Relaxed structures from a DFT study of Te on Si's site at the stacking fault (4,1) on (0001) in SiC (P63mc); 4H polytype

They can include metastable forms, forms that only their symmetry keeps from distorting, and reference structures, such as a clean host or a free molecule. Many lattices were held, and may come from another functional. Learned potentials proposed many of the starting structures, and made any amorphous part.

A periodic cell with the fault and a point defect at one site (108 C, 107 Si and 1 Te atoms), relaxed in r2SCAN:
216
Lattice="9.2277 -5.3276 0 0 10.6552 0 0 0 22.6585" pbc="T T T"
C 3.133 -0.274 1.749
C 1.33 2.849 1.749
C 7.652 -2.674 1.889
C 6.147 -0.011 1.885
C 9.189 0.032 1.889
C 4.6 2.654 1.897
C 7.664 2.667 1.892
C 3.065 5.327 1.885
C 6.143 5.302 1.892
C 9.227 5.326 1.871
C 4.623 7.94 1.889
C 1.511 7.962 1.889
Si 9.194 -3.552 2.515
Si 4.66 -0.96 2.507
Si 7.683 -0.895 2.516
Si 6.144 1.756 2.532
Si 9.2 1.783 2.519
Si 4.594 4.441 2.532
Si 7.687 4.437 2.515
Si 1.5 4.514 2.507
Si 3.067 7.099 2.516
Si 6.145 7.074 2.519
Si 1.521 9.736 2.515
Te 2.798 1.614 2.642
C 6.162 -3.55 4.407
C 1.56 -0.89 4.411
C 4.625 -0.88 4.405
C 7.698 -0.883 4.406
C 0.011 1.794 4.411
C 6.172 1.778 4.417
C 1.551 4.443 4.405
C 7.704 4.446 4.406
C 4.627 4.454 4.418
C 0.008 7.11 4.407
C 3.085 7.107 4.406
C 3.169 1.829 4.708
Si 7.702 -4.431 5.043
Si 3.089 -1.775 5.046
Si 6.166 -1.777 5.042
Si 7.708 0.891 5.043
Si 0.008 3.561 5.046
Si 6.164 3.558 5.047
Si 1.545 6.227 5.042
Si 4.627 6.228 5.043
Si 0.015 8.884 5.043
Si 1.541 0.888 5.061
Si 4.683 0.881 5.116
Si 3.105 3.613 5.116
C 7.701 -4.436 6.936
C 3.09 -1.769 6.94
C 6.166 -1.775 6.936
C 7.704 0.892 6.937
C 0.014 3.558 6.94
C 6.159 3.555 6.941
C 1.547 6.226 6.936
C 4.626 6.224 6.937
C 0.01 8.886 6.936
C 1.541 0.889 6.958
C 4.649 0.874 6.988
C 3.082 3.588 6.988
Si 6.165 -3.548 7.561
Si 1.547 -0.883 7.568
Si 4.631 -0.896 7.582
Si 7.701 -0.884 7.562
Si 0.01 1.78 7.568
Si 3.089 1.782 7.565
Si 6.173 1.779 7.58
Si 7.7 4.444 7.562
Si 1.541 4.457 7.582
Si 4.628 4.455 7.58
Si 0.01 7.111 7.561
Si 3.086 7.11 7.562
C 6.16 -3.549 9.449
C 7.695 -0.884 9.449
C 7.698 4.444 9.449
C 0.007 7.108 9.449
C 3.082 7.105 9.449
C 1.545 -0.887 9.453
C 4.621 -0.893 9.462
C 0.005 1.781 9.453
C 3.084 1.78 9.454
C 6.164 1.782 9.46
C 1.538 4.447 9.462
C 4.626 4.447 9.46
Si 4.62 -2.666 10.079
Si 7.696 -2.66 10.075
Si 0.008 0.004 10.074
Si 3.082 0.002 10.077
Si 6.158 0.002 10.078
Si 1.544 2.668 10.077
Si 4.622 2.668 10.078
Si 7.699 2.669 10.079
Si 0.002 5.333 10.079
Si 3.081 5.331 10.078
Si 6.162 5.332 10.079
Si 1.545 7.994 10.075
C 4.617 -2.665 11.963
C 7.692 -2.661 11.961
C 0.004 0.002 11.96
C 3.079 0.001 11.962
C 6.155 0.002 11.962
C 1.541 2.666 11.962
C 4.617 2.666 11.963
C 7.694 2.667 11.963
C 0 5.331 11.964
C 3.079 5.33 11.962
C 6.157 5.33 11.963
C 1.541 7.993 11.961
Si 7.694 -4.437 12.585
Si 3.079 -1.775 12.584
Si 6.154 -1.775 12.585
Si 1.541 0.89 12.584
Si 4.616 0.89 12.585
Si 7.691 0.891 12.586
Si 0.002 3.554 12.584
Si 3.078 3.553 12.585
Si 6.155 3.554 12.585
Si 1.54 6.217 12.585
Si 4.617 6.215 12.586
Si 0.004 8.882 12.584
C 7.69 -4.439 14.469
C 3.076 -1.776 14.469
C 6.152 -1.776 14.47
C 1.538 0.888 14.469
C 4.614 0.888 14.47
C 7.688 0.889 14.47
C 0 3.553 14.469
C 3.076 3.552 14.47
C 6.152 3.552 14.47
C 1.538 6.216 14.47
C 4.614 6.214 14.469
C 0.001 8.88 14.469
Si 1.538 -0.888 15.097
Si 4.614 -0.888 15.098
Si 7.689 -0.887 15.096
Si 0 1.776 15.097
Si 3.075 1.776 15.097
Si 6.151 1.776 15.099
Si 9.226 1.776 15.096
Si 1.538 4.44 15.098
Si 4.613 4.439 15.099
Si 7.689 4.44 15.097
Si 3.076 7.103 15.096
Si 6.151 7.103 15.096
C 9.225 -3.553 16.987
C 4.613 -0.889 16.988
C 7.688 -0.888 16.985
C 3.073 1.775 16.987
C 6.149 1.775 16.99
C 9.223 1.775 16.985
C 1.536 4.44 16.988
C 4.611 4.438 16.99
C 7.686 4.438 16.986
C 3.075 7.103 16.985
C 6.148 7.1 16.985
C 1.535 9.766 16.987
Si 6.153 -1.78 17.61
Si 9.224 -1.776 17.612
Si 1.535 0.887 17.613
Si 4.611 0.887 17.615
Si 7.686 0.886 17.617
Si 9.222 3.55 17.611
Si 3.074 3.55 17.615
Si 6.148 3.55 17.617
Si 1.534 6.22 17.61
Si 4.61 6.214 17.617
Si 7.685 6.213 17.611
Si 3.074 8.877 17.612
C 6.156 -1.787 19.496
C 9.224 -1.777 19.501
C 1.531 0.883 19.503
C 4.608 0.885 19.507
C 7.682 0.884 19.51
C 3.07 3.548 19.507
C 6.145 3.547 19.51
C 9.217 3.547 19.499
C 1.531 6.225 19.496
C 4.607 6.211 19.51
C 7.68 6.208 19.499
C 3.073 8.876 19.501
Si 9.214 -3.558 20.116
Si 4.623 -0.899 20.109
Si 7.687 -0.894 20.13
Si 3.067 1.77 20.128
Si 6.144 1.772 20.134
Si 9.219 1.775 20.13
Si 4.607 4.434 20.134
Si 7.682 4.435 20.13
Si 1.533 4.453 20.109
Si 3.069 7.103 20.13
Si 6.147 7.096 20.13
Si 1.526 9.758 20.116
C 9.204 -3.561 21.993
C 4.634 -0.908 21.979
C 7.686 -0.896 22.019
C 3.05 1.76 22.029
C 6.138 1.771 22.025
C 9.212 1.775 22.016
C 4.603 4.429 22.025
C 7.68 4.433 22.016
C 1.532 4.465 21.979
C 3.068 7.103 22.019
C 6.144 7.09 22.016
C 1.519 9.75 21.993
Si 3.082 -0.06 22.577
Si 6.147 -0.009 22.644
Si 9.217 0.002 22.647
Si 4.591 2.65 22.648
Si 1.49 2.698 22.577
Si 3.066 5.327 22.644
Si 9.221 5.323 22.636
Si 4.611 7.98 22.647
Si 7.675 -2.672 22.653
Si 7.677 2.662 22.653
Si 6.144 5.316 22.653
Si 1.524 7.982 22.652

A periodic cell with the fault and a point defect at one site (108 C, 107 Si and 1 Te atoms), relaxed in r2SCAN:
216
Lattice="9.2277 -5.3276 0 0 10.6552 0 0 0 22.6585" pbc="T T T"
Si 4.616 -2.663 -0.001
Si 6.149 0.025 -0.002
Si 7.7 2.667 0.009
Si 0.001 5.329 -0.001
Si 3.097 5.313 -0.002
Si 6.159 5.334 0.009
Te 0.313 0.181 0.101
C 7.68 -2.665 1.89
C 3.059 -0.02 1.898
C 6.14 -0.002 1.897
C 9.219 -0.002 1.897
C 1.512 2.659 1.898
C 4.6 2.656 1.891
C 7.678 2.657 1.908
C 3.068 5.319 1.897
C 6.141 5.321 1.908
C 1.532 7.983 1.89
C 4.608 7.985 1.897
C 9.169 5.294 2.158
Si 4.606 -0.898 2.524
Si 7.68 -0.886 2.522
Si 3.057 1.765 2.513
Si 6.135 1.767 2.524
Si 9.219 1.77 2.525
Si 1.526 4.438 2.524
Si 4.598 4.429 2.524
Si 3.072 7.094 2.522
Si 6.143 7.099 2.525
Si 9.205 -3.524 2.593
Si 7.625 4.402 2.595
Si 1.551 9.734 2.593
C 4.606 -0.897 4.415
C 7.681 -0.891 4.412
C 3.062 1.768 4.407
C 6.137 1.769 4.415
C 9.219 1.772 4.414
C 1.526 4.437 4.415
C 4.601 4.43 4.415
C 3.069 7.097 4.412
C 6.144 7.098 4.414
C 9.213 -3.544 4.456
C 7.655 4.42 4.466
C 1.538 9.75 4.456
Si 6.145 -1.781 5.045
Si 4.601 0.879 5.043
Si 7.678 0.884 5.044
Si 3.062 3.545 5.043
Si 1.53 6.212 5.045
Si 4.605 6.207 5.044
Si 9.217 -1.767 5.062
Si 1.531 0.884 5.059
Si 6.125 3.536 5.07
Si 9.212 3.54 5.064
Si 7.671 6.207 5.064
Si 3.078 8.866 5.062
C 6.147 -1.78 6.938
C 9.22 -1.774 6.948
C 1.531 0.884 6.945
C 4.605 0.882 6.936
C 7.681 0.885 6.937
C 3.066 3.547 6.936
C 9.219 3.546 6.949
C 1.532 6.213 6.938
C 4.607 6.209 6.937
C 7.68 6.211 6.949
C 3.074 8.871 6.948
C 6.135 3.542 6.954
Si 9.22 -3.554 7.566
Si 4.61 -0.892 7.564
Si 7.682 -0.889 7.565
Si 3.07 1.772 7.563
Si 6.142 1.768 7.566
Si 9.221 1.77 7.565
Si 1.532 4.438 7.564
Si 4.602 4.434 7.566
Si 7.678 4.433 7.568
Si 3.071 7.097 7.565
Si 6.144 7.1 7.565
Si 1.533 9.762 7.566
C 9.225 -3.553 9.449
C 4.612 -0.89 9.448
C 7.686 -0.889 9.448
C 3.074 1.774 9.447
C 6.148 1.771 9.449
C 9.224 1.772 9.448
C 1.536 4.438 9.448
C 4.608 4.438 9.449
C 3.073 7.1 9.448
C 6.148 7.102 9.448
C 1.535 9.765 9.449
C 7.686 4.437 9.451
Si 7.687 -2.665 10.072
Si 3.074 -0.001 10.072
Si 6.149 -0.002 10.075
Si 9.225 -0.002 10.073
Si 1.536 2.662 10.072
Si 4.611 2.662 10.072
Si 7.687 2.661 10.073
Si 3.073 5.326 10.075
Si 6.148 5.326 10.073
Si 9.225 5.326 10.073
Si 1.535 7.989 10.072
Si 4.611 7.989 10.073
C 4.614 -2.664 11.957
C 7.69 -2.664 11.956
C 0 0 11.957
C 3.077 0 11.957
C 6.152 -0.001 11.958
C 1.539 2.664 11.957
C 4.614 2.664 11.956
C 7.69 2.663 11.957
C 0 5.327 11.957
C 3.076 5.327 11.958
C 6.152 5.327 11.957
C 1.538 7.991 11.956
Si 7.69 -4.44 12.58
Si 3.077 -1.776 12.58
Si 6.153 -1.777 12.579
Si 1.539 0.888 12.581
Si 4.615 0.889 12.581
Si 7.69 0.888 12.58
Si 0.001 3.552 12.58
Si 3.078 3.551 12.581
Si 6.152 3.552 12.58
Si 1.538 6.216 12.579
Si 4.615 6.215 12.58
Si 0.001 8.879 12.58
C 7.693 -4.438 14.465
C 3.081 -1.775 14.465
C 6.156 -1.775 14.461
C 1.542 0.89 14.466
C 4.617 0.891 14.464
C 7.692 0.891 14.464
C 0.004 3.554 14.465
C 3.081 3.552 14.464
C 6.155 3.553 14.465
C 1.541 6.218 14.461
C 4.618 6.215 14.464
C 0.003 8.881 14.465
Si 6.155 -3.549 15.093
Si 1.542 -0.887 15.093
Si 4.622 -0.884 15.089
Si 7.692 -0.884 15.09
Si 0.004 1.778 15.093
Si 3.08 1.778 15.096
Si 6.155 1.779 15.096
Si 1.545 4.444 15.089
Si 4.618 4.441 15.096
Si 7.693 4.441 15.091
Si 0.004 7.104 15.093
Si 3.08 7.102 15.09
C 6.156 -3.547 16.982
C 1.548 -0.888 16.984
C 4.629 -0.881 16.975
C 7.693 -0.879 16.977
C 0.005 1.784 16.984
C 3.083 1.78 16.987
C 6.158 1.781 16.987
C 1.552 4.449 16.975
C 4.622 4.441 16.987
C 7.695 4.442 16.979
C 0.006 7.104 16.982
C 3.086 7.102 16.977
Si 7.691 -4.438 17.604
Si 3.101 -1.779 17.592
Si 6.162 -1.772 17.613
Si 1.545 0.892 17.61
Si 4.622 0.891 17.616
Si 7.695 0.894 17.616
Si 0.01 3.575 17.592
Si 3.083 3.557 17.616
Si 6.159 3.556 17.618
Si 1.547 6.222 17.613
Si 4.622 6.216 17.616
Si 0.003 8.879 17.604
C 7.69 -4.435 19.492
C 3.121 -1.786 19.466
C 6.168 -1.772 19.507
C 1.538 0.888 19.51
C 4.623 0.891 19.509
C 7.695 0.899 19.508
C 0.014 3.596 19.466
C 3.084 3.558 19.509
C 6.165 3.559 19.512
C 1.55 6.227 19.507
C 4.626 6.214 19.508
C 0.005 8.877 19.492
Si 6.16 -3.546 20.135
Si 9.209 -3.5 20.05
Si 4.632 -0.885 20.133
Si 7.699 -0.873 20.132
Si 3.084 1.78 20.13
Si 6.159 1.785 20.138
Si 4.625 4.441 20.139
Si 1.55 4.453 20.133
Si 7.708 4.45 20.127
Si 0.009 7.107 20.135
Si 3.093 7.104 20.132
Si 1.574 9.725 20.05
C 9.138 -3.292 21.873
C 1.718 9.559 21.873
C 6.146 -3.549 22.027
C 4.637 -0.885 22.025
C 7.675 -0.837 22.025
C 3.082 1.78 22.008
C 6.157 1.793 22.028
C 4.631 4.435 22.028
C 7.69 4.439 22.021
C 1.552 4.458 22.025
C 0 7.097 22.027
C 3.113 7.065 22.025
Si 7.632 -2.593 22.64
Si 4.617 2.666 22.649
Si 1.571 7.905 22.64
Si 3.083 -0.002 22.652
Si 1.54 2.671 22.652

A periodic cell with the fault and a point defect at one site (108 C, 107 Si and 1 Te atoms), relaxed in r2SCAN:
216
Lattice="9.2277 -5.3276 0 0 10.6552 0 0 0 22.6585" pbc="T T T"
Si 7.65 -2.589 0.024
Si 3.157 -0.009 0.024
Si 9.224 0.002 0.002
Si 7.639 2.592 0.024
Si 1.571 2.738 0.024
Si 4.607 2.66 0.002
Si 6.065 5.319 0.024
Si 1.583 7.919 0.024
Si 4.614 7.987 0.002
C 7.677 -2.657 1.905
C 3.085 0.002 1.905
C 6.149 -0.002 1.897
C 9.225 -0.005 1.899
C 7.684 2.649 1.905
C 1.545 2.671 1.905
C 4.614 2.664 1.899
C 3.073 5.326 1.897
C 6.137 5.33 1.905
C 9.225 5.326 1.906
C 1.537 7.977 1.906
C 4.608 7.991 1.899
Si 9.225 -3.541 2.511
Si 4.617 -0.891 2.529
Si 7.685 -0.883 2.529
Si 3.079 1.778 2.529
Si 6.144 1.77 2.529
Si 9.225 1.767 2.529
Si 1.537 4.444 2.529
Si 4.605 4.436 2.529
Si 7.677 4.432 2.511
Si 3.078 7.097 2.529
Si 6.143 7.105 2.529
Si 1.545 9.76 2.511
C 9.225 -3.553 4.402
C 4.613 -0.89 4.413
C 7.687 -0.888 4.413
C 3.074 1.775 4.413
C 6.148 1.773 4.413
C 9.225 1.773 4.412
C 1.536 4.44 4.413
C 4.609 4.438 4.413
C 7.687 4.438 4.402
C 3.075 7.101 4.413
C 6.148 7.103 4.413
C 1.535 9.766 4.402
Si 6.149 -1.777 5.045
Si 9.225 -1.777 5.04
Si 1.535 0.886 5.036
Si 4.611 0.886 5.045
Si 7.687 0.887 5.045
Si 6.148 3.55 5.04
Si 3.072 3.55 5.045
Si 9.225 3.55 5.036
Si 1.535 6.215 5.045
Si 4.611 6.214 5.045
Si 7.687 6.214 5.036
Si 3.074 8.878 5.04
C 6.149 -1.777 6.935
C 9.225 -1.778 6.932
C 1.535 0.886 6.929
C 4.611 0.887 6.935
C 7.687 0.887 6.935
C 3.073 3.55 6.935
C 6.15 3.551 6.932
C 9.225 3.551 6.929
C 1.535 6.214 6.935
C 4.611 6.214 6.935
C 7.688 6.214 6.929
C 3.073 8.878 6.932
Si 9.225 -3.554 7.556
Si 4.611 -0.889 7.558
Si 7.687 -0.89 7.558
Si 3.073 1.774 7.557
Si 6.149 1.775 7.558
Si 9.225 1.775 7.557
Si 1.535 4.438 7.558
Si 4.612 4.438 7.558
Si 7.688 4.439 7.555
Si 3.073 7.102 7.558
Si 6.15 7.102 7.557
Si 1.535 9.766 7.556
C 9.225 -3.554 9.442
C 4.611 -0.889 9.443
C 7.688 -0.89 9.443
C 3.073 1.774 9.443
C 6.15 1.775 9.443
C 9.225 1.775 9.443
C 1.535 4.438 9.443
C 4.612 4.438 9.443
C 7.688 4.438 9.442
C 3.073 7.102 9.443
C 6.15 7.102 9.443
C 1.535 9.766 9.442
Si 7.688 -2.666 10.07
Si 3.073 -0.002 10.07
Si 6.149 -0.001 10.069
Si 9.225 -0.002 10.07
Si 1.535 2.662 10.07
Si 4.611 2.662 10.07
Si 7.688 2.663 10.07
Si 3.074 5.326 10.069
Si 6.15 5.326 10.07
Si 9.225 5.326 10.069
Si 1.535 7.99 10.07
Si 4.611 7.99 10.07
C 7.688 -2.666 11.956
C 3.073 -0.002 11.956
C 6.15 -0.002 11.955
C 9.226 -0.002 11.956
C 1.536 2.662 11.956
C 4.612 2.662 11.956
C 7.688 2.663 11.956
C 3.074 5.326 11.955
C 6.151 5.326 11.956
C 9.226 5.326 11.956
C 1.536 7.99 11.956
C 4.612 7.99 11.956
Si 6.15 -1.778 12.581
Si 9.226 -1.778 12.583
Si 1.536 0.886 12.583
Si 4.612 0.886 12.581
Si 7.688 0.886 12.581
Si 3.074 3.55 12.581
Si 6.15 3.55 12.582
Si 9.226 3.551 12.583
Si 1.536 6.214 12.581
Si 4.612 6.214 12.581
Si 7.688 6.214 12.583
Si 3.073 8.878 12.583
C 6.15 -1.778 14.466
C 9.226 -1.778 14.469
C 1.536 0.886 14.47
C 4.612 0.886 14.466
C 7.688 0.886 14.466
C 3.074 3.55 14.466
C 6.15 3.55 14.469
C 9.226 3.551 14.471
C 1.536 6.214 14.466
C 4.612 6.214 14.466
C 7.688 6.214 14.47
C 3.074 8.878 14.469
Si 9.226 -3.554 15.103
Si 4.613 -0.889 15.097
Si 7.687 -0.889 15.097
Si 3.075 1.775 15.097
Si 6.149 1.773 15.097
Si 9.226 1.773 15.097
Si 1.537 4.439 15.097
Si 4.611 4.438 15.097
Si 7.688 4.438 15.103
Si 3.074 7.101 15.097
Si 6.149 7.102 15.097
Si 1.536 9.766 15.103
C 9.226 -3.552 16.998
C 4.615 -0.889 16.987
C 7.686 -0.887 16.987
C 3.075 1.775 16.987
C 6.148 1.771 16.987
C 9.226 1.772 16.987
C 1.537 4.44 16.987
C 4.609 4.438 16.987
C 7.686 4.437 16.998
C 3.075 7.099 16.987
C 6.148 7.103 16.987
C 1.537 9.765 16.998
Si 6.151 -1.778 17.619
Si 9.225 -1.768 17.616
Si 1.54 0.889 17.625
Si 4.61 0.885 17.619
Si 7.687 0.888 17.619
Si 3.072 3.55 17.619
Si 6.141 3.545 17.616
Si 9.225 3.544 17.625
Si 1.536 6.215 17.619
Si 4.613 6.212 17.619
Si 7.683 6.216 17.625
Si 3.082 8.873 17.616
C 6.154 -1.778 19.513
C 9.225 -1.759 19.499
C 1.547 0.893 19.521
C 4.608 0.881 19.513
C 7.685 0.891 19.513
C 3.067 3.549 19.513
C 6.132 3.54 19.499
C 9.225 3.535 19.522
C 1.538 6.218 19.513
C 4.614 6.209 19.513
C 7.675 6.221 19.522
C 3.089 8.868 19.499
Si 9.225 -3.539 20.123
Si 4.619 -0.894 20.135
Si 7.686 -0.881 20.135
Si 3.077 1.776 20.141
Si 6.142 1.769 20.135
Si 9.225 1.769 20.141
Si 1.535 4.446 20.135
Si 4.603 4.434 20.135
Si 7.674 4.43 20.122
Si 3.08 7.097 20.135
Si 6.145 7.104 20.141
Si 1.547 9.758 20.123
C 9.224 -3.254 22.021
C 4.653 -0.902 22.024
C 7.676 -0.847 22.024
C 6.118 1.744 22.024
C 3.063 1.769 22.037
C 9.225 1.784 22.037
C 7.429 4.289 22.021
C 4.569 4.426 22.024
C 1.546 4.48 22.024
C 3.104 7.071 22.024
C 6.158 7.097 22.037
C 1.794 9.614 22.02
Te 9.225 5.326 22.298
Si 6.149 -0.001 22.655
Si 3.074 5.326 22.655

A periodic cell with the fault and a point defect at one site (108 C, 107 Si and 1 Te atoms), relaxed in r2SCAN:
216
Lattice="9.2277 -5.3276 0 0 10.6552 0 0 0 22.6585" pbc="T T T"
Si 7.69 -2.675 0.01
Si 6.177 -0.011 -0.001
Si 1.542 2.653 0.01
Si 4.616 2.661 -0.001
Si 3.054 5.317 0
Si 4.616 7.989 -0.001
Te 0.002 10.29 0.103
C 4.619 -2.656 1.897
C 7.692 -2.651 1.909
C 3.081 0.008 1.89
C 6.158 0.011 1.899
C 1.54 2.676 1.909
C 4.613 2.672 1.898
C 7.683 2.688 1.899
C 0.003 5.343 1.892
C 3.074 5.338 1.899
C 6.151 5.336 1.891
C 1.549 8.015 1.898
C 0.002 0.067 2.159
Si 6.153 -3.542 2.526
Si 4.622 -0.881 2.523
Si 7.694 -0.869 2.525
Si 3.079 1.786 2.526
Si 6.15 1.787 2.525
Si 4.61 4.447 2.523
Si 1.539 4.458 2.525
Si 0.002 7.124 2.514
Si 3.083 7.114 2.525
Si 1.575 -0.883 2.595
Si 0.002 1.85 2.596
Si 7.656 4.444 2.594
C 6.155 -3.542 4.415
C 4.618 -0.879 4.413
C 7.694 -0.872 4.415
C 3.077 1.785 4.415
C 6.15 1.787 4.416
C 4.614 4.449 4.413
C 1.538 4.456 4.416
C 0.002 7.119 4.408
C 3.082 7.115 4.416
C 1.555 -0.879 4.457
C 0.002 1.816 4.467
C 7.677 4.448 4.457
Si 6.157 -1.764 5.045
Si 4.615 0.896 5.046
Si 7.691 0.903 5.043
Si 3.075 3.564 5.045
Si 1.542 6.231 5.044
Si 4.616 6.224 5.046
Si 7.69 -4.42 5.065
Si 3.091 -1.771 5.063
Si 1.542 0.907 5.065
Si 0.002 3.582 5.071
Si 6.141 3.556 5.063
Si 0.002 8.887 5.06
C 7.69 -4.429 6.95
C 3.084 -1.77 6.949
C 6.156 -1.767 6.938
C 1.54 0.898 6.95
C 4.615 0.895 6.938
C 7.691 0.899 6.937
C 3.076 3.56 6.938
C 6.148 3.558 6.949
C 1.54 6.227 6.937
C 4.616 6.222 6.939
C 0.002 8.887 6.946
C 0.002 3.571 6.955
Si 6.152 -3.543 7.565
Si 1.542 -0.881 7.567
Si 4.619 -0.88 7.566
Si 7.69 -0.875 7.567
Si 0.002 1.789 7.568
Si 3.079 1.785 7.565
Si 6.152 1.782 7.565
Si 4.612 4.447 7.566
Si 7.689 4.447 7.567
Si 1.541 4.452 7.567
Si 0.002 7.11 7.564
Si 3.079 7.109 7.565
C 6.151 -3.547 9.449
C 1.539 -0.884 9.449
C 4.616 -0.883 9.449
C 3.078 1.781 9.449
C 6.153 1.779 9.449
C 4.614 4.444 9.449
C 7.69 4.443 9.449
C 0.001 7.107 9.448
C 3.077 7.107 9.449
C 7.689 -0.882 9.45
C 0.001 1.781 9.451
C 1.541 4.445 9.45
Si 4.614 -2.659 10.073
Si 7.69 -2.659 10.073
Si 0.001 0.004 10.074
Si 3.077 0.004 10.073
Si 6.152 0.004 10.075
Si 1.54 2.668 10.073
Si 4.615 2.668 10.073
Si 7.691 2.667 10.073
Si 0.001 5.331 10.073
Si 3.077 5.331 10.075
Si 6.152 5.331 10.073
Si 1.539 7.994 10.073
C 4.614 -2.663 11.957
C 7.69 -2.663 11.958
C 0 0 11.958
C 3.076 0 11.957
C 6.152 0.001 11.959
C 1.538 2.664 11.957
C 4.614 2.665 11.957
C 7.69 2.664 11.958
C 0.001 5.328 11.957
C 3.076 5.328 11.959
C 6.153 5.328 11.957
C 1.538 7.991 11.958
Si 7.69 -4.44 12.581
Si 3.076 -1.776 12.581
Si 6.153 -1.776 12.581
Si 1.538 0.888 12.581
Si 4.614 0.888 12.58
Si 7.691 0.887 12.581
Si 0 3.552 12.581
Si 3.076 3.552 12.581
Si 6.152 3.551 12.581
Si 1.538 6.215 12.582
Si 4.615 6.216 12.58
Si 0 8.879 12.582
C 6.154 -1.779 14.465
C 1.539 0.885 14.466
C 4.613 0.884 14.462
C 7.692 0.883 14.465
C 0 3.549 14.465
C 3.075 3.548 14.465
C 6.152 3.547 14.466
C 1.537 6.211 14.465
C 4.616 6.211 14.462
C 7.69 6.212 14.466
C 0.001 8.876 14.467
C 3.077 8.874 14.466
Si 4.617 -0.892 15.091
Si 7.691 -0.892 15.097
Si 0.001 1.773 15.092
Si 3.078 1.772 15.094
Si 6.152 1.767 15.09
Si 1.537 4.435 15.097
Si 4.612 4.436 15.091
Si 7.689 4.435 15.094
Si 0.001 7.099 15.097
Si 3.077 7.095 15.09
Si 6.151 7.1 15.094
Si 1.54 9.763 15.094
C 4.621 -0.896 16.978
C 7.693 -0.896 16.988
C 0.001 1.77 16.98
C 3.079 1.77 16.983
C 6.151 1.758 16.975
C 1.537 4.432 16.988
C 4.609 4.432 16.978
C 7.686 4.431 16.985
C 0.001 7.095 16.988
C 3.078 7.086 16.975
C 6.151 7.097 16.983
C 1.543 9.758 16.985
Si 6.156 -1.784 17.616
Si 1.54 0.885 17.604
Si 4.614 0.876 17.614
Si 7.689 0.879 17.617
Si 0.001 3.543 17.619
Si 3.074 3.544 17.616
Si 6.138 3.531 17.592
Si 1.541 6.207 17.617
Si 4.616 6.204 17.614
Si 7.69 6.213 17.605
Si 0.001 8.871 17.611
Si 3.092 8.859 17.592
C 6.161 -1.786 19.509
C 1.544 0.885 19.493
C 4.611 0.871 19.508
C 7.69 0.877 19.509
C 0.002 3.536 19.513
C 3.07 3.541 19.509
C 6.121 3.517 19.466
C 1.541 6.205 19.509
C 4.619 6.199 19.508
C 7.687 6.213 19.493
C 3.109 8.845 19.466
C 0.002 8.879 19.51
Si 1.593 -0.899 20.051
Si 4.624 -0.904 20.132
Si 7.696 -0.899 20.14
Si 0.002 1.754 20.129
Si 3.078 1.766 20.136
Si 6.148 1.758 20.134
Si 1.535 4.428 20.14
Si 4.607 4.424 20.132
Si 7.637 4.429 20.051
Si 0.002 7.093 20.131
Si 3.083 7.086 20.134
Si 6.153 7.093 20.136
C 1.809 -0.941 21.873
C 7.422 4.387 21.873
C 6.149 -3.549 22.028
C 4.667 -0.901 22.025
C 7.705 -0.901 22.029
C 0.002 1.775 22.022
C 3.084 1.778 22.028
C 6.145 1.754 22.026
C 1.528 4.426 22.029
C 4.564 4.426 22.025
C 0.002 7.095 22.009
C 3.087 7.081 22.026
Si 3.168 0.014 22.64
Si 0.003 5.323 22.65
Si 6.063 5.342 22.641
Si 7.688 2.658 22.653
Si 1.544 7.985 22.653
